Relaxed structures: P63/mmc Hf2S(0001) on Pbcn W2C(101)

4 cells of Hf2S(0001) on 1 of W2C(101), with [1-100] along [010]; the film is strained by +4.1% and +4.0% in the plane and −2.9% along its normal. The learned potential PET-MAD placed the film on the substrate, for up to three pairs of terminations. DFT then relaxed up to 6 Å on each side of the interface, with the rest of the substrate held and the rest of the film rigid, and the same atoms of each slab alone.

The interface (14 C, 16 Hf, 8 S and 28 W atoms), relaxed in r2SCAN+rVV10:
66
Lattice="6.063 0 0 0 7.0081 0 0 0 35.84" pbc="T T F"
C 2.153 1.504 6.802
W 3.8 2.775 6.949
W 0.66 2.984 7.029
C 0.709 5.002 7.023
W 0.856 6.998 7.46
W 3.634 0.186 7.577
W 2.312 4.924 8.446
W 5.313 4.869 8.586
C 3.771 3.426 8.841
C 5.327 6.933 8.822
W 2.248 1.967 9.122
W 5.353 2.012 9.075
W 0.76 6.766 10.315
W 3.778 6.793 10.277
C 2.295 5.332 10.542
C 0.743 1.848 10.607
W 0.746 3.945 10.832
W 3.785 3.887 10.879
W 2.287 1.732 12.019
W 5.318 1.69 12.066
C 3.766 0.271 12.325
C 5.329 3.775 12.325
W 2.287 5.818 12.632
W 5.318 5.861 12.585
W 0.746 3.608 13.793
W 3.771 3.636 13.757
C 2.292 2.186 14.094
C 0.731 5.699 14.066
W 3.781 0.733 14.386
W 0.748 0.779 14.351
W 2.312 5.58 15.482
W 5.326 5.53 15.571
C 5.326 0.597 15.835
C 3.769 4.086 15.798
W 5.332 2.691 16.108
W 2.257 2.613 16.173
W 3.73 0.476 17.217
W 0.784 0.477 17.261
C 2.311 5.998 17.537
W 0.751 4.593 17.642
C 0.691 2.512 17.698
W 3.765 4.506 17.811
Hf 5.199 2.009 19.317
Hf 2.173 2.801 19.385
Hf 5.359 5.865 19.612
Hf 2.365 6.607 19.691
Hf 4.118 3.674 21.759
Hf 1.064 1.605 21.89
Hf 1.114 5.105 21.927
Hf 4.146 0.133 21.99
S 3.095 1.832 23.58
S 0.043 3.455 23.578
S 3.126 5.254 23.6
S 0.097 6.967 23.622
Hf 1.085 1.751 25.287
Hf 4.117 3.503 25.287
Hf 1.085 5.255 25.287
Hf 4.117 7.007 25.287
Hf 5.126 1.747 27.668
Hf 2.095 3.499 27.668
Hf 5.126 5.252 27.668
Hf 2.095 7.004 27.668
S 3.102 1.749 29.126
S 0.07 3.501 29.126
S 3.102 5.253 29.126
S 0.07 7.005 29.126

The strained slab of P63/mmc Hf2S(0001) alone (16 Hf and 8 S atoms), relaxed in r2SCAN+rVV10:
24
Lattice="6.063 0 0 0 7.0081 0 0 0 23.04" pbc="T T F"
Hf 2.181 0.081 6.703
Hf 2.176 3.617 6.703
Hf 4.823 1.856 6.762
Hf 4.842 5.347 6.76
Hf 0.997 1.85 8.964
Hf 0.993 5.354 8.973
Hf 4.029 0.096 9.081
Hf 4.026 3.604 9.084
S 0.007 0.1 10.742
S 0.007 3.6 10.742
S 2.992 1.849 10.751
S 2.992 5.355 10.753
Hf 4.021 0.098 12.456
Hf 0.989 1.85 12.456
Hf 4.021 3.602 12.456
Hf 0.989 5.354 12.456
Hf 1.999 0.095 14.837
Hf 5.03 1.847 14.837
Hf 1.999 3.599 14.837
Hf 5.03 5.351 14.837
S 6.037 0.096 16.295
S 3.006 1.848 16.295
S 6.037 3.6 16.295
S 3.006 5.352 16.295

The interface (14 C, 16 Hf, 8 S and 28 W atoms), relaxed in r2SCAN+rVV10:
66
Lattice="6.063 0 0 0 7.0081 0 0 0 35.84" pbc="T T F"
C 2.151 1.391 6.63
W 0.808 2.894 6.844
C 0.673 4.933 6.781
W 0.758 6.919 7.182
W 3.597 0.171 7.337
W 2.331 4.923 8.24
C 3.792 3.446 8.439
W 5.308 4.829 8.369
C 5.316 6.939 8.57
W 2.308 2.037 8.784
W 5.318 2.058 8.752
W 0.769 6.781 10.048
W 3.797 6.783 10
C 0.747 1.851 10.279
C 2.289 5.332 10.289
W 0.733 3.931 10.553
W 3.775 3.883 10.62
W 2.287 1.732 11.738
W 5.318 1.69 11.786
C 3.766 0.271 12.045
C 5.329 3.775 12.045
W 5.318 5.861 12.304
W 2.287 5.818 12.351
W 0.742 3.601 13.518
W 3.804 3.603 13.482
C 2.297 2.161 13.771
C 0.74 5.69 13.787
W 3.77 0.696 14.118
W 0.746 0.772 14.095
W 2.289 5.583 15.243
W 5.34 5.503 15.271
C 3.777 4.118 15.526
C 5.307 0.605 15.558
W 2.188 2.709 15.797
W 5.307 2.705 15.905
W 0.748 0.417 16.974
W 3.846 0.367 17.038
C 2.273 6.011 17.337
C 0.792 2.46 17.449
W 0.745 4.562 17.502
W 3.744 4.538 17.57
W 2.773 2.242 18.357
Hf 5.546 2.24 19.285
Hf 2.169 6.889 19.541
Hf 5.258 5.871 19.573
Hf 2.142 4.085 20.023
Hf 3.318 2.075 21.886
Hf 0.256 0.445 21.996
Hf 0.134 3.97 22.103
Hf 3.299 5.707 22.159
S 4.297 0.469 23.726
S 1.265 2.174 23.692
S 1.223 5.7 23.741
S 4.241 3.879 23.751
Hf 0.23 0.425 25.425
Hf 3.262 2.177 25.425
Hf 0.23 3.929 25.425
Hf 3.262 5.681 25.425
Hf 2.252 0.422 27.806
Hf 5.284 2.174 27.806
Hf 2.252 3.926 27.806
Hf 5.284 5.678 27.806
S 4.277 0.423 29.264
S 1.245 2.175 29.264
S 4.277 3.927 29.264
S 1.245 5.679 29.264

The interface (14 C, 16 Hf, 8 S and 28 W atoms), relaxed in r2SCAN+rVV10:
66
Lattice="6.063 0 0 0 7.0081 0 0 0 35.84" pbc="T T F"
W 2.565 5.11 6.541
C 2.232 1.536 7.333
W 3.74 2.931 7.345
W 0.682 2.938 7.444
C 0.724 5.04 7.379
W 0.874 0.052 7.939
W 3.622 0.082 7.923
W 2.29 4.843 9.032
W 5.388 4.824 8.968
C 5.292 6.902 9.243
C 3.818 3.395 9.311
W 5.374 1.988 9.524
W 2.283 1.952 9.613
W 3.779 6.801 10.726
W 0.74 6.759 10.76
C 0.743 1.841 11.062
C 2.298 5.354 11.078
W 0.746 3.939 11.307
W 3.793 3.882 11.351
W 2.287 1.732 12.489
W 5.318 1.69 12.536
C 3.766 0.271 12.796
C 5.329 3.775 12.796
W 2.273 5.825 13.107
W 5.316 5.863 13.077
W 3.757 3.665 14.244
W 0.709 3.603 14.299
C 2.289 2.196 14.564
C 0.745 5.688 14.576
W 3.791 0.732 14.831
W 0.747 0.786 14.812
W 2.347 5.558 16.015
W 5.327 5.484 16.053
C 5.274 0.586 16.269
C 3.797 4.094 16.367
W 2.369 2.623 16.63
W 5.316 2.7 16.61
W 0.764 0.432 17.634
W 3.66 0.486 17.647
C 0.719 2.458 18.101
W 0.847 4.511 18.128
C 2.382 5.942 18.093
Hf 4.365 5.061 19.278
Hf 2.254 2.475 19.729
Hf 5.29 1.713 19.782
Hf 1.765 6.6 20.081
Hf 0.838 4.644 21.963
Hf 3.971 3.21 22.111
Hf 4.045 6.697 22.079
Hf 0.927 1.385 22.279
S 2.998 1.382 23.832
S 2.924 4.908 23.772
S 5.985 6.553 23.812
S 5.964 3.155 23.861
Hf 0.929 1.371 25.522
Hf 3.961 3.123 25.522
Hf 0.929 4.875 25.522
Hf 3.961 6.627 25.522
Hf 4.97 1.368 27.903
Hf 1.939 3.12 27.903
Hf 4.97 4.872 27.903
Hf 1.939 6.624 27.903
S 2.946 1.369 29.361
S 5.977 3.121 29.361
S 2.946 4.873 29.361
S 5.977 6.625 29.361
